Relaxed structures: P4/mbm Mo3B2(100) on C2/c BiO2(11-1)

5 cells of Mo3B2(100) on 2 of BiO2(11-1), with [01-1] along [1-10]; the film is strained by −1.2% and −4.2% in the plane and +2.0% along its normal. The learned potential PET-MAD placed the film on the substrate, for up to three pairs of terminations. DFT then relaxed up to 6 Å on each side of the interface, with the rest of the substrate held and the rest of the film rigid, and the same atoms of each slab alone.

The strained slab of P4/mbm Mo3B2(100) alone (40 B and 60 Mo atoms), relaxed in r2SCAN+rVV10:
100
Lattice="6.6965 0 0 0.5475 13.3417 0 0 0 25.6" pbc="T T F"
B 2.663 0.947 7.119
B 4.112 3.615 7.119
B 5.561 6.284 7.119
B 7.009 8.952 7.119
B 1.762 11.62 7.119
Mo 4.785 1.558 7.454
Mo 6.234 4.226 7.454
Mo 0.986 6.894 7.454
Mo 2.435 9.563 7.454
Mo 3.884 12.231 7.454
Mo 0.757 0.221 8.198
Mo 2.206 2.889 8.198
Mo 3.655 5.558 8.198
Mo 5.103 8.226 8.198
Mo 6.552 10.895 8.198
B 6.694 2.307 8.598
B 1.446 4.975 8.598
B 2.895 7.643 8.598
B 4.344 10.312 8.598
B 5.792 12.98 8.598
Mo 3.218 0.665 9.328
Mo 4.667 3.333 9.328
Mo 6.116 6.001 9.328
Mo 0.868 8.67 9.328
Mo 2.317 11.338 9.328
B 1.171 1.704 9.946
B 2.62 4.372 9.946
B 4.069 7.04 9.946
B 5.518 9.709 9.946
B 6.967 12.377 9.946
Mo 5.659 1.128 10.401
Mo 0.411 3.796 10.401
Mo 1.86 6.464 10.401
Mo 3.309 9.133 10.401
Mo 4.758 11.801 10.401
Mo 3.009 2.482 11.319
Mo 4.458 5.15 11.319
Mo 5.907 7.819 11.319
Mo 0.659 10.487 11.319
Mo 2.108 13.155 11.319
B 3.793 0.368 11.696
B 5.242 3.036 11.696
B 6.691 5.705 11.696
B 1.443 8.373 11.696
B 2.892 11.041 11.696
Mo 0.582 2.007 12.386
Mo 2.031 4.675 12.386
Mo 3.48 7.343 12.386
Mo 4.928 10.012 12.386
Mo 6.377 12.68 12.386
B 2.607 0.98 13.069
B 4.056 3.648 13.069
B 5.504 6.317 13.069
B 6.953 8.985 13.069
B 1.706 11.653 13.069
Mo 4.829 1.542 13.432
Mo 6.278 4.21 13.432
Mo 1.03 6.879 13.432
Mo 2.479 9.547 13.432
Mo 3.928 12.215 13.432
Mo 0.759 0.209 14.373
Mo 2.207 2.877 14.373
Mo 3.656 5.546 14.373
Mo 5.105 8.214 14.373
Mo 6.554 10.882 14.373
B 6.684 2.312 14.734
B 1.437 4.98 14.734
B 2.885 7.649 14.734
B 4.334 10.317 14.734
B 5.783 12.985 14.734
Mo 3.211 0.67 15.435
Mo 4.66 3.339 15.435
Mo 6.108 6.007 15.435
Mo 0.861 8.675 15.435
Mo 2.309 11.344 15.435
B 1.23 1.676 16.165
B 2.679 4.344 16.165
B 4.128 7.013 16.165
B 5.576 9.681 16.165
B 7.025 12.349 16.165
Mo 5.691 1.119 16.506
Mo 0.444 3.787 16.506
Mo 1.892 6.456 16.506
Mo 3.341 9.124 16.506
Mo 4.79 11.792 16.506
Mo 3.048 2.456 17.409
Mo 4.497 5.124 17.409
Mo 5.946 7.793 17.409
Mo 0.698 10.461 17.409
Mo 2.147 13.129 17.409
B 3.845 0.355 17.72
B 5.293 3.024 17.72
B 6.742 5.692 17.72
B 1.495 8.36 17.72
B 2.943 11.029 17.72
Mo 0.486 2.081 18.429
Mo 1.935 4.749 18.429
Mo 3.383 7.418 18.429
Mo 4.832 10.086 18.429
Mo 6.281 12.754 18.429
